Relaxed surfaces of Y2ThCo (Pnma)

Miller indices refer to the conventional cell with roughly a = 7.0 Å, b = 9.7 Å, c = 6.3 Å. A slab's termination, or an adsorbate's site, needn't be the most stable one. Unless it was free, the lattice is the bulk crystal's, which may come from another functional.

A (031) slab (12 Co, 12 Th and 24 Y atoms), relaxed in RPBE:
48
Lattice="7.0464 0 0 0 21.4913 0 0 0 23.0156" pbc="T T F"
Th 3.165 7.998 8.238
Th 0.359 18.743 8.238
Y 2.335 4.364 8.43
Co 1.047 9.128 8.42
Y 1.188 15.11 8.43
Co 2.476 19.873 8.42
Y 1.195 0.857 8.584
Y 2.329 11.603 8.584
Y 5.88 3.543 8.777
Th 6.716 7.038 8.822
Y 4.689 14.289 8.777
Th 3.854 17.783 8.822
Y 4.652 0.053 8.993
Y 5.918 10.799 8.993
Co 4.395 6.135 9.456
Co 6.175 16.881 9.456
Co 0.93 3.501 10.637
Co 2.594 14.247 10.637
Y 1.208 9.419 11.216
Y 2.315 20.165 11.216
Th 3.103 2.39 11.275
Th 0.42 13.136 11.275
Y 2.272 6.017 11.469
Y 4.774 8.565 11.547
Y 1.251 16.763 11.469
Y 5.795 19.31 11.547
Th 6.626 1.446 11.741
Th 3.943 12.192 11.741
Y 5.838 5.163 11.8
Y 4.731 15.909 11.8
Co 4.453 0.335 12.378
Co 6.117 11.081 12.378
Co 2.651 8.447 13.56
Co 0.872 19.192 13.56
Y 1.129 3.783 14.023
Y 2.394 14.529 14.023
Y 2.357 0.293 14.239
Th 0.33 7.544 14.194
Y 1.166 11.039 14.239
Th 3.193 18.29 14.194
Y 4.718 2.979 14.432
Y 5.852 13.725 14.432
Co 5.999 5.455 14.596
Y 4.711 10.218 14.585
Co 4.57 16.2 14.596
Y 5.859 20.963 14.585
Th 3.882 6.585 14.778
Th 6.688 17.33 14.778

A (031) slab with C added as an adsorbate (1 C, 12 Co, 12 Th and 24 Y atoms), relaxed in RPBE with the first 24 atoms held:
49
Lattice="7.0464 0 0 0 21.4913 0 0 0 23.0156" pbc="T T F"
Th 3.165 7.998 6.988
Th 0.359 18.743 6.988
Y 2.335 4.364 7.18
Co 1.047 9.128 7.17
Y 1.188 15.11 7.18
Co 2.476 19.873 7.17
Y 1.195 0.857 7.334
Y 2.329 11.603 7.334
Y 5.88 3.543 7.527
Y 4.689 14.289 7.527
Th 6.716 7.038 7.572
Th 3.854 17.783 7.572
Y 4.652 0.053 7.743
Y 5.918 10.799 7.743
Co 4.395 6.135 8.206
Co 6.175 16.881 8.206
Co 0.93 3.501 9.387
Co 2.594 14.247 9.387
Th 3.103 2.39 10.025
Y 1.208 9.419 9.966
Th 0.42 13.136 10.025
Y 2.315 20.165 9.966
Y 2.272 6.017 10.219
Y 1.251 16.763 10.219
Y 4.784 8.558 10.302
Y 5.795 19.296 10.298
Th 6.628 1.398 10.534
Y 5.838 5.159 10.534
Th 3.934 12.185 10.493
Y 4.723 15.91 10.564
Co 4.338 0.312 11.032
Co 6.121 11.094 11.136
Co 2.668 8.453 12.303
Co 0.844 19.161 12.302
Y 2.378 14.54 12.779
Y 1.154 3.728 12.884
Th 3.132 18.282 12.932
C 0.015 1.618 13.003
Th 0.359 7.553 12.965
Y 1.178 11.049 12.983
Y 2.099 0.373 13.063
Y 5.835 13.707 13.185
Y 4.967 2.857 13.303
Co 6.04 5.472 13.297
Y 4.725 10.212 13.345
Co 4.548 16.198 13.371
Y 5.833 21.08 13.352
Th 3.923 6.597 13.506
Th 6.66 17.306 13.515

A (031) slab with O added as an adsorbate (12 Co, 1 O, 12 Th and 24 Y atoms), relaxed in RPBE with the first 24 atoms held:
49
Lattice="7.0464 0 0 0 21.4913 0 0 0 23.0156" pbc="T T F"
Th 3.165 7.998 6.988
Th 0.359 18.743 6.988
Y 2.335 4.364 7.18
Co 1.047 9.128 7.17
Y 1.188 15.11 7.18
Co 2.476 19.873 7.17
Y 1.195 0.857 7.334
Y 2.329 11.603 7.334
Y 5.88 3.543 7.527
Y 4.689 14.289 7.527
Th 6.716 7.038 7.572
Th 3.854 17.783 7.572
Y 4.652 0.053 7.743
Y 5.918 10.799 7.743
Co 4.395 6.135 8.206
Co 6.175 16.881 8.206
Co 0.93 3.501 9.387
Co 2.594 14.247 9.387
Th 3.103 2.39 10.025
Y 1.208 9.419 9.966
Th 0.42 13.136 10.025
Y 2.315 20.165 9.966
Y 2.272 6.017 10.219
Y 1.251 16.763 10.219
Y 4.782 8.566 10.293
Y 5.794 19.302 10.276
Th 6.622 1.454 10.495
Th 3.944 12.194 10.483
Y 4.735 15.902 10.547
Y 5.839 5.159 10.558
Co 6.128 11.087 11.107
Co 4.43 0.378 11.178
Co 2.662 8.484 12.286
Co 0.858 19.144 12.287
Y 2.397 14.518 12.773
Y 1.182 3.752 12.948
Th 3.189 18.276 12.942
Th 0.339 7.554 12.963
Y 1.183 11.046 12.989
Y 2.315 0.352 13.107
Y 5.856 13.717 13.18
Y 4.684 2.926 13.272
Co 5.996 5.483 13.333
Y 4.742 10.243 13.331
Co 4.561 16.188 13.339
Y 5.858 20.898 13.292
Th 3.912 6.672 13.495
Th 6.68 17.317 13.538
O 2.66 2.394 13.802

A (031) slab with O added as an adsorbate (12 Co, 1 O, 12 Th and 24 Y atoms), relaxed in RPBE with the first 24 atoms held:
49
Lattice="7.0464 0 0 0 21.4913 0 0 0 23.0156" pbc="T T F"
Th 3.165 7.998 6.988
Th 0.359 18.743 6.988
Y 2.335 4.364 7.18
Co 1.047 9.128 7.17
Y 1.188 15.11 7.18
Co 2.476 19.873 7.17
Y 1.195 0.857 7.334
Y 2.329 11.603 7.334
Y 5.88 3.543 7.527
Y 4.689 14.289 7.527
Th 6.716 7.038 7.572
Th 3.854 17.783 7.572
Y 4.652 0.053 7.743
Y 5.918 10.799 7.743
Co 4.395 6.135 8.206
Co 6.175 16.881 8.206
Co 0.93 3.501 9.387
Co 2.594 14.247 9.387
Th 3.103 2.39 10.025
Y 1.208 9.419 9.966
Th 0.42 13.136 10.025
Y 2.315 20.165 9.966
Y 2.272 6.017 10.219
Y 1.251 16.763 10.219
Y 4.759 8.552 10.318
Y 5.796 19.309 10.296
Th 3.928 12.185 10.438
Th 6.628 1.447 10.489
Y 4.746 15.901 10.549
Y 5.832 5.155 10.552
Co 6.1 11.012 10.811
Co 4.448 0.341 11.127
Co 2.618 8.436 12.331
Co 0.874 19.2 12.306
Y 2.418 14.523 12.741
Y 1.114 3.78 12.779
Th 0.348 7.479 12.915
Y 2.349 0.288 12.988
Th 3.205 18.276 12.953
Y 1.044 11.063 13.108
Y 4.705 2.961 13.184
Co 5.967 5.448 13.346
Co 4.571 16.192 13.337
Y 5.848 20.961 13.337
Y 4.762 10.375 13.377
Y 5.895 13.665 13.366
Th 3.857 6.601 13.527
Th 6.694 17.349 13.513
O 6.295 11.671 14.214

A (031) slab with O added as an adsorbate (12 Co, 1 O, 12 Th and 24 Y atoms), relaxed in RPBE with the first 24 atoms held:
49
Lattice="7.0464 0 0 0 21.4913 0 0 0 23.0156" pbc="T T F"
Th 3.165 7.998 6.988
Th 0.359 18.743 6.988
Y 2.335 4.364 7.18
Co 1.047 9.128 7.17
Y 1.188 15.11 7.18
Co 2.476 19.873 7.17
Y 1.195 0.857 7.334
Y 2.329 11.603 7.334
Y 5.88 3.543 7.527
Y 4.689 14.289 7.527
Th 6.716 7.038 7.572
Th 3.854 17.783 7.572
Y 4.652 0.053 7.743
Y 5.918 10.799 7.743
Co 4.395 6.135 8.206
Co 6.175 16.881 8.206
Co 0.93 3.501 9.387
Co 2.594 14.247 9.387
Th 3.103 2.39 10.025
Y 1.208 9.419 9.966
Th 0.42 13.136 10.025
Y 2.315 20.165 9.966
Y 2.272 6.017 10.219
Y 1.251 16.763 10.219
Y 4.785 8.559 10.3
Y 5.796 19.308 10.292
Th 6.628 1.44 10.48
Th 3.947 12.182 10.486
Y 4.725 15.916 10.537
Y 5.837 5.154 10.572
Co 4.45 0.326 11.109
Co 6.118 11.152 11.073
Co 2.709 8.405 12.249
Co 0.866 19.197 12.31
Y 1.113 3.738 12.782
Y 2.397 14.539 12.798
Th 3.195 18.295 12.943
Y 2.356 0.278 12.989
Th 0.351 7.621 13.06
Y 1.133 10.978 13.12
Y 5.851 13.768 13.137
Y 4.71 2.939 13.19
Co 4.561 16.213 13.331
Y 5.855 20.961 13.331
Co 5.976 5.411 13.367
Y 4.812 10.217 13.395
Th 3.85 6.472 13.473
Th 6.689 17.344 13.535
O 6.767 9.572 14.088
